Relaxed structures: Tl3OAt

One point defect at a time was put into Tl3OAt: At vacancy; At interstitial; H interstitial. The perfect cell has 30 atoms. Its lattice was held, and the atoms relaxed.

Tl3OAt (P63/mmc), relaxed in r2SCAN:
{"group": "P6_3/mmc", "cell": {"a": 7.389, "c": 6.488}, "sites": [["At", "2c", "1/3", "2/3", 0.25], ["O", "2a", 0, 0, 0], ["Tl", "6h", 0.1556, 0.3113, 0.75]]}

Tl3OAt (P63/mmc), relaxed in PBEsol:
{"group": "P6_3/mmc", "cell": {"a": 7.174, "c": 6.402}, "sites": [["At", "2d", "1/3", "2/3", 0.75], ["O", "2a", 0, 0, 0], ["Tl", "6h", 0.1597, 0.3193, 0.25]]}

A neutral At vacancy in Tl3OAt (P63/mmc), 30-atom cell, spin-polarized, relaxed in r2SCAN:
{"group": "R32", "cell": {"a": 12.799, "c": 19.463}, "sites": [["At", "6c", 0, 0, 0.1707], ["At", "9d", 0, 0.3356, 0], ["O", "18f", 0.0036, 0.661, 0.416], ["Tl", "9d", 0, 0.8237, 0], ["Tl", "9e", 0, 0.5048, 0.5], ["Tl", "18f", 0.0014, 0.5152, 0.8343], ["Tl", "18f", 0.0021, 0.8221, 0.6642]]}

A neutral At vacancy in Tl3OAt (P63/mmc), 30-atom cell, spin-polarized, relaxed in PBEsol:
{"group": "R32", "cell": {"a": 12.427, "c": 19.206}, "sites": [["At", "6c", 0, 0, 0.1708], ["At", "9d", 0, 0.3355, 0], ["O", "18f", 0.0032, 0.661, 0.4163], ["Tl", "9d", 0, 0.8279, 0], ["Tl", "9e", 0, 0.5014, 0.5], ["Tl", "18f", 0.0015, 0.5109, 0.8337], ["Tl", "18f", 0.0022, 0.8258, 0.6642]]}

A neutral At interstitial in Tl3OAt (P63/mmc), 30-atom cell, spin-polarized, relaxed in r2SCAN:
{"group": "P-1", "cell": {"a": 9.833, "b": 9.833, "c": 9.833, "alpha": 81.2, "beta": 81.2, "gamma": 81.2}, "sites": [["At", "1c", 0, 0.5, 0], ["At", "2i", 0.0973, 0.7688, 0.3932], ["At", "2i", 0.3124, 0.6181, 0.9141], ["At", "2i", 0.4455, 0.0651, 0.7489], ["O", "1a", 0, 0, 0], ["O", "1h", 0.5, 0.5, 0.5], ["O", "2i", 0.1579, 0.162, 0.2114], ["O", "2i", 0.3339, 0.337, 0.3461], ["Tl", "2i", 0.0701, 0.8927, 0.7675], ["Tl", "2i", 0.0852, 0.3957, 0.3181], ["Tl", "2i", 0.1068, 0.1992, 0.8734], ["Tl", "2i", 0.2463, 0.0826, 0.4328], ["Tl", "2i", 0.2465, 0.9369, 0.0879], ["Tl", "2i", 0.2762, 0.4187, 0.5813], ["Tl", "2i", 0.367, 0.2586, 0.1051], ["Tl", "2i", 0.4147, 0.5748, 0.2643], ["Tl", "2i", 0.4306, 0.7495, 0.5817]]}

A neutral At interstitial in Tl3OAt (P63/mmc), 30-atom cell, spin-polarized, relaxed in PBEsol:
{"group": "P-1", "cell": {"a": 9.616, "b": 9.616, "c": 9.616, "alpha": 80.51, "beta": 80.51, "gamma": 80.51}, "sites": [["At", "1b", 0, 0, 0.5], ["At", "2i", 0.0819, 0.6861, 0.3768], ["At", "2i", 0.2503, 0.5552, 0.9372], ["At", "2i", 0.3983, 0.1021, 0.771], ["O", "1a", 0, 0, 0], ["O", "1h", 0.5, 0.5, 0.5], ["O", "2i", 0.2111, 0.1533, 0.1683], ["O", "2i", 0.3428, 0.3335, 0.3395], ["Tl", "2i", 0.0868, 0.25, 0.939], ["Tl", "2i", 0.0977, 0.3668, 0.2623], ["Tl", "2i", 0.1345, 0.8963, 0.7962], ["Tl", "2i", 0.2364, 0.9238, 0.1069], ["Tl", "2i", 0.2603, 0.4182, 0.5814], ["Tl", "2i", 0.3192, 0.0811, 0.4059], ["Tl", "2i", 0.416, 0.7286, 0.5803], ["Tl", "2i", 0.4191, 0.5722, 0.2464], ["Tl", "2i", 0.4362, 0.2455, 0.0857]]}

A neutral H interstitial in Tl3OAt (P63/mmc), 30-atom cell, spin-polarized, relaxed in r2SCAN:
{"group": "P-1", "cell": {"a": 9.833, "b": 9.833, "c": 9.833, "alpha": 81.2, "beta": 81.2, "gamma": 81.2}, "sites": [["At", "2i", 0.0823, 0.7505, 0.4178], ["At", "2i", 0.2613, 0.5866, 0.912], ["At", "2i", 0.416, 0.0833, 0.7514], ["H", "1c", 0, 0.5, 0], ["O", "1a", 0, 0, 0], ["O", "1h", 0.5, 0.5, 0.5], ["O", "2i", 0.1643, 0.1692, 0.1666], ["O", "2i", 0.3331, 0.3331, 0.3342], ["Tl", "2i", 0.0733, 0.9175, 0.761], ["Tl", "2i", 0.0841, 0.2413, 0.9284], ["Tl", "2i", 0.0916, 0.4058, 0.2491], ["Tl", "2i", 0.2377, 0.9292, 0.0838], ["Tl", "2i", 0.2493, 0.095, 0.4056], ["Tl", "2i", 0.2604, 0.4166, 0.5729], ["Tl", "2i", 0.4056, 0.25, 0.095], ["Tl", "2i", 0.4151, 0.5729, 0.2623], ["Tl", "2i", 0.4284, 0.7399, 0.5816]]}

A neutral H interstitial in Tl3OAt (P63/mmc), 30-atom cell, spin-polarized, relaxed in PBEsol:
{"group": "P-1", "cell": {"a": 9.616, "b": 9.616, "c": 9.616, "alpha": 80.51, "beta": 80.51, "gamma": 80.51}, "sites": [["At", "2i", 0.0882, 0.7362, 0.4127], ["At", "2i", 0.248, 0.5846, 0.9169], ["At", "2i", 0.4176, 0.0818, 0.7501], ["H", "1b", 0, 0, 0.5], ["O", "1a", 0, 0, 0], ["O", "1h", 0.5, 0.5, 0.5], ["O", "2i", 0.1668, 0.1631, 0.1688], ["O", "2i", 0.3339, 0.3317, 0.334], ["Tl", "2i", 0.074, 0.9171, 0.7523], ["Tl", "2i", 0.0834, 0.2412, 0.9251], ["Tl", "2i", 0.0914, 0.4096, 0.2501], ["Tl", "2i", 0.2429, 0.9219, 0.0813], ["Tl", "2i", 0.246, 0.087, 0.41], ["Tl", "2i", 0.2588, 0.4139, 0.5771], ["Tl", "2i", 0.4094, 0.249, 0.092], ["Tl", "2i", 0.4188, 0.5742, 0.2563], ["Tl", "2i", 0.4237, 0.7438, 0.583]]}
